Relaxed surfaces of Zr4Si4PGe3 (Amm2)

Miller indices refer to the conventional cell with roughly a = 7.4 Å, b = 3.7 Å, c = 14.8 Å. A slab's termination, or an adsorbate's site, needn't be the most stable one. Unless it was free, the lattice is the bulk crystal's, which may come from another functional.

A (001) slab (6 Ge, 2 P, 8 Si and 8 Zr atoms), relaxed in r2SCAN with the first 12 atoms held:
24
Lattice="3.72 0 0 0 7.3443 0 0 0 28.4403" pbc="T T F"
P 0 0 6.199
Ge 0 3.672 6.492
Zr 1.86 1.725 7.039
Zr 1.86 5.619 7.039
Si 1.86 0 9.211
Si 0 1.844 9.183
Si 1.86 3.672 9.168
Si 0 5.5 9.183
Zr 0 3.672 11.321
Zr 0 0 11.356
Ge 1.86 1.841 12.098
Ge 1.86 5.503 12.098
P 1.86 0 13.849
Ge 1.86 3.672 13.891
Zr 0 1.772 14.651
Zr 0 5.572 14.651
Si 0 0 16.827
Si 1.86 1.829 16.798
Si 0 3.672 16.781
Si 1.86 5.515 16.798
Zr 1.86 0 18.941
Zr 1.86 3.672 18.906
Ge 0 1.842 19.583
Ge 0 5.502 19.583

A (001) slab (6 Ge, 2 P, 8 Si and 8 Zr atoms), relaxed in r2SCAN with the first 12 atoms held:
24
Lattice="3.72 0 0 0 7.3443 0 0 0 28.4403" pbc="T T F"
Ge 0 1.841 6.347
Ge 0 5.503 6.347
Zr 1.86 0 6.989
Zr 1.86 3.672 7.023
Si 0 0 9.104
Si 1.86 1.83 9.132
Si 0 3.672 9.148
Si 1.86 5.514 9.132
Zr 0 1.773 11.276
Zr 0 5.571 11.276
Ge 1.86 3.672 12.046
P 1.86 0 12.098
Ge 1.86 1.845 13.865
Ge 1.86 5.5 13.865
Zr 0 0 14.543
Zr 0 3.672 14.586
Si 1.86 0 16.7
Si 0 1.844 16.731
Si 0 5.5 16.731
Si 1.86 3.672 16.75
Zr 1.86 1.724 18.872
Zr 1.86 5.621 18.872
Ge 0 3.672 19.418
P 0 0 19.715

A (001) slab with H added as an adsorbate (12 Ge, 1 H, 4 P, 16 Si and 16 Zr atoms), relaxed in r2SCAN with the first 24 atoms held:
49
Lattice="-7.4401 0 0 -3.72 -7.3443 0 0 0 28.4403" pbc="T T F"
Ge -7.44 -5.503 6.347
Ge -3.72 -5.503 6.347
Ge -7.44 -1.841 6.347
Ge -3.72 -1.841 6.347
Zr -5.58 -3.672 7.023
Zr -1.86 -3.672 7.023
Zr -5.58 0 6.989
Zr -1.86 0 6.989
Si -9.3 -5.514 9.132
Si -5.58 -5.514 9.132
Si -7.44 -3.672 9.148
Si -3.72 -3.672 9.148
Si -5.58 -1.83 9.132
Si -1.86 -1.83 9.132
Si -3.72 0 9.104
Si 0 0 9.104
Zr -7.44 -5.571 11.276
Zr -3.72 -5.571 11.276
Zr -7.44 -1.773 11.276
Zr -3.72 -1.773 11.276
Ge -5.58 -3.672 12.046
Ge -1.86 -3.672 12.046
P -5.58 0 12.098
P -1.86 0 12.098
Ge -9.299 -5.501 13.846
Ge -5.582 -5.501 13.846
Ge -5.579 -1.846 13.847
Ge -1.861 -1.846 13.847
Zr -7.44 -0.002 14.543
Zr -3.72 -0.002 14.541
Zr -7.44 -3.671 14.589
Zr -3.72 -3.677 14.588
Si -7.44 -5.509 16.717
Si -3.72 -5.509 16.725
Si -9.3 -3.673 16.74
Si -5.58 -3.673 16.74
Si -7.44 -1.838 16.727
Si -3.72 -1.84 16.716
Si -5.582 -0.001 16.695
Si -1.858 -0.001 16.695
Zr -9.262 -5.603 18.851
Zr -5.618 -5.603 18.851
Zr -5.541 -1.747 18.852
Zr -1.899 -1.747 18.852
Ge -3.72 -3.711 19.372
Ge -7.44 -3.639 19.369
P -3.72 -0.004 19.743
P -7.44 -0.003 19.808
H -7.44 -0.018 21.227

A (001) slab with H added as an adsorbate (12 Ge, 1 H, 4 P, 16 Si and 16 Zr atoms), relaxed in r2SCAN with the first 24 atoms held:
49
Lattice="-7.4401 0 0 -3.72 -7.3443 0 0 0 28.4403" pbc="T T F"
Ge -7.44 -5.503 6.347
Ge -3.72 -5.503 6.347
Ge -7.44 -1.841 6.347
Ge -3.72 -1.841 6.347
Zr -5.58 -3.672 7.023
Zr -1.86 -3.672 7.023
Zr -5.58 0 6.989
Zr -1.86 0 6.989
Si -9.3 -5.514 9.132
Si -5.58 -5.514 9.132
Si -7.44 -3.672 9.148
Si -3.72 -3.672 9.148
Si -5.58 -1.83 9.132
Si -1.86 -1.83 9.132
Si -3.72 0 9.104
Si 0 0 9.104
Zr -7.44 -5.571 11.276
Zr -3.72 -5.571 11.276
Zr -7.44 -1.773 11.276
Zr -3.72 -1.773 11.276
Ge -5.58 -3.672 12.046
Ge -1.86 -3.672 12.046
P -5.58 0 12.098
P -1.86 0 12.098
Ge -9.296 -5.503 13.849
Ge -5.584 -5.503 13.849
Ge -5.584 -1.841 13.849
Ge -1.856 -1.841 13.849
Zr -3.72 -7.337 14.55
Zr -7.44 -3.672 14.584
Zr -3.72 -3.672 14.572
Zr -3.72 -0.007 14.55
Si -7.44 -5.502 16.724
Si -3.72 -5.506 16.724
Si -9.295 -3.672 16.743
Si -5.585 -3.672 16.743
Si -7.44 -1.842 16.724
Si -3.72 -1.838 16.724
Si -5.58 0 16.694
Si -1.86 0 16.694
Zr -9.307 -5.607 18.868
Zr -5.573 -5.607 18.868
Zr -5.573 -1.737 18.868
Zr -1.867 -1.737 18.868
Ge -7.44 -3.672 19.46
P -7.44 -7.339 19.596
P -7.44 -0.006 19.596
Ge -3.72 -3.672 19.964
H -3.72 -3.672 21.516

A (001) slab with S added as an adsorbate (12 Ge, 4 P, 1 S, 16 Si and 16 Zr atoms), relaxed in r2SCAN with the first 24 atoms held:
49
Lattice="-7.4401 0 0 -3.72 -7.3443 0 0 0 28.4403" pbc="T T F"
Ge -7.44 -5.503 6.347
Ge -3.72 -5.503 6.347
Ge -7.44 -1.841 6.347
Ge -3.72 -1.841 6.347
Zr -5.58 -3.672 7.023
Zr -1.86 -3.672 7.023
Zr -5.58 0 6.989
Zr -1.86 0 6.989
Si -9.3 -5.514 9.132
Si -5.58 -5.514 9.132
Si -7.44 -3.672 9.148
Si -3.72 -3.672 9.148
Si -5.58 -1.83 9.132
Si -1.86 -1.83 9.132
Si -3.72 0 9.104
Si 0 0 9.104
Zr -7.44 -5.571 11.276
Zr -3.72 -5.571 11.276
Zr -7.44 -1.773 11.276
Zr -3.72 -1.773 11.276
Ge -5.58 -3.672 12.046
Ge -1.86 -3.672 12.046
P -5.58 0 12.098
P -1.86 0 12.098
Ge -9.301 -5.496 13.843
Ge -5.581 -5.496 13.848
Ge -5.581 -1.848 13.848
Ge -1.861 -1.849 13.843
Zr -3.721 0 14.535
Zr -0.001 0 14.535
Zr -7.447 -3.672 14.612
Zr -3.716 -3.672 14.612
Si -5.58 -7.331 16.668
Si -7.445 -5.524 16.722
Si -3.717 -5.525 16.722
Si -7.445 -1.82 16.722
Si -3.717 -1.819 16.722
Si -5.58 -0.013 16.668
Si -5.58 -3.672 16.754
Si -1.861 -3.672 16.78
Zr -5.579 -5.67 18.868
Zr -9.298 -5.623 18.873
Zr -5.579 -1.674 18.868
Zr -1.858 -1.721 18.873
Ge -7.373 -3.672 19.482
Ge -3.786 -3.672 19.486
P -7.44 -7.343 19.719
P -7.44 -0.001 19.719
S -1.86 -3.672 20.842

A (001) slab with S added as an adsorbate (12 Ge, 4 P, 1 S, 16 Si and 16 Zr atoms), relaxed in r2SCAN with the first 24 atoms held:
49
Lattice="-7.4401 0 0 -3.72 -7.3443 0 0 0 28.4403" pbc="T T F"
P -3.72 0 6.199
P 0 0 6.199
Ge -7.44 -3.672 6.492
Ge -3.72 -3.672 6.492
Zr -9.3 -5.619 7.039
Zr -5.58 -5.619 7.039
Zr -5.58 -1.725 7.039
Zr -1.86 -1.725 7.039
Si -7.44 -5.5 9.183
Si -3.72 -5.5 9.183
Si -5.58 -3.672 9.168
Si -1.86 -3.672 9.168
Si -7.44 -1.844 9.183
Si -3.72 -1.844 9.183
Si -5.58 0 9.211
Si -1.86 0 9.211
Zr -7.44 -3.672 11.321
Zr -3.72 -3.672 11.321
Zr -3.72 0 11.356
Zr 0 0 11.356
Ge -9.3 -5.503 12.098
Ge -5.58 -5.503 12.098
Ge -5.58 -1.841 12.098
Ge -1.86 -1.841 12.098
P -5.58 0 13.836
P -1.86 0 13.836
Ge -9.298 -3.672 13.888
Ge -5.582 -3.672 13.888
Zr -7.44 -5.573 14.651
Zr -3.72 -5.572 14.655
Zr -7.44 -1.771 14.651
Zr -3.72 -1.772 14.655
Si -3.72 -7.336 16.82
Si -9.288 -5.509 16.797
Si -5.592 -5.509 16.797
Si -7.44 -3.672 16.771
Si -3.72 -3.672 16.802
Si -5.592 -1.836 16.797
Si -1.848 -1.836 16.797
Si -3.72 -0.009 16.82
Zr -5.566 -3.672 18.913
Zr -1.874 -3.672 18.913
Zr -5.58 0 18.924
Zr -1.86 0 18.924
Ge -7.44 -5.506 19.564
Ge -7.44 -1.838 19.564
Ge -3.72 -5.559 19.693
Ge -3.72 -1.785 19.693
S -3.72 -3.672 21.07
